Relaxed crystal structures

K2TaCl6 (Fm-3m), relaxed in PBE:
{"group": "Fm-3m", "cell": {"a": 10.12}, "sites": [["K", "8c", 0.25, 0.25, 0.25], ["Ta", "4a", 0, 0, 0], ["Cl", "24e", 0.239, 0, 0]]}

K2MnVCl6 (P21/c), relaxed in PBE:
{"group": "P2_1/n", "cell": {"a": 6.977, "b": 7.056, "c": 9.943, "beta": 90.03}, "sites": [["V", "2b", 0.5, 0, 0], ["Mn", "2c", 0, 0.5, 0], ["K", "4e", 0.9892, 0.0447, 0.25], ["Cl", "4e", 0.0603, 0.4948, 0.2526], ["Cl", "4e", 0.7082, 0.2854, 0.0304], ["Cl", "4e", 0.7858, 0.7907, 0.0307]]}

KMnCrCl6 (R3), relaxed in PBE:
{"group": "R3", "cell": {"a": 6.839, "c": 16.691}, "sites": [["Cr", "3a", 0, 0, 0], ["Mn", "3a", 0, 0, 0.498], ["K", "3a", 0, 0, 0.2496], ["Cl", "9b", 0.2302, 0.3239, 0.0813], ["Cl", "9b", 0.7865, 0.6752, 0.9177]]}

K2AgMnCl6 (P21/c), relaxed in PBE:
{"group": "P2_1/n", "cell": {"a": 6.887, "b": 7.534, "c": 10.321, "beta": 89.69}, "sites": [["Mn", "2b", 0.5, 0, 0], ["Ag", "2c", 0, 0.5, 0], ["K", "4e", 0.9717, 0.078, 0.2551], ["Cl", "4e", 0.0685, 0.4995, 0.2814], ["Cl", "4e", 0.7096, 0.3096, 0.035], ["Cl", "4e", 0.7728, 0.8315, 0.0358]]}

KMnCl4 (R-3), relaxed in PBE:
{"group": "R-3", "cell": {"a": 14.507, "c": 8.517}, "sites": [["Mn", "9e", 0.5, 0, 0], ["K", "9d", 0.5, 0, 0.5], ["Cl", "18f", 0.8098, 0.9246, 0.1794], ["Cl", "18f", 0.7326, 0.9708, 0.512]]}

KMnBr2Cl2 (R-3), relaxed in PBE:
{"group": "R-3", "cell": {"a": 15.465, "c": 8.667}, "sites": [["Mn", "9e", 0.5, 0, 0], ["K", "9d", 0.5, 0, 0.5], ["Cl", "18f", 0.7948, 0.9192, 0.1708], ["Br", "18f", 0.7406, 0.9726, 0.5207]]}

KMnBr2Cl2 (R-3), relaxed in PBE:
{"group": "R-3", "cell": {"a": 14.873, "c": 8.693}, "sites": [["Mn", "9e", 0.5, 0, 0], ["K", "9d", 0.5, 0, 0.5], ["Br", "18f", 0.8198, 0.9301, 0.1797], ["Cl", "18f", 0.726, 0.9658, 0.5087]]}

KMnBr2Cl2 (R3), relaxed in PBE:
{"group": "R3", "cell": {"a": 15.539, "c": 9.137}, "sites": [["Mn", "9b", 0.4303, -0.0217, 0], ["K", "9b", 0.2669, 0.1621, 0.1113], ["Cl", "9b", 0.8045, 0.8811, 0.1674], ["Cl", "9b", 0.2461, 0.006, 0.8235], ["Br", "9b", 0.6778, 0.9245, 0.4438], ["Br", "9b", 0.223, 0.0517, 0.4643]]}

K3Mn3Br4Cl8 (P-1), relaxed in PBE:
{"group": "P-1", "cell": {"a": 9.187, "b": 8.837, "c": 8.944, "alpha": 109.16, "beta": 107.68, "gamma": 112.91}, "sites": [["Mn", "1g", 0, 0.5, 0.5], ["Mn", "1f", 0.5, 0, 0.5], ["Mn", "1e", 0.5, 0.5, 0], ["K", "1d", 0.5, 0, 0], ["K", "1c", 0, 0.5, 0], ["K", "1b", 0, 0, 0.5], ["Cl", "2i", 1.0527, 0.3377, 0.2964], ["Cl", "2i", 0.2919, 0.9438, 0.241], ["Cl", "2i", 0.2832, 0.2294, 0.9553], ["Cl", "2i", 0.2197, 0.7876, 0.5544], ["Br", "2i", 0.4984, 0.2827, 0.6682], ["Br", "2i", 0.7399, 0.4815, 0.1994]]}
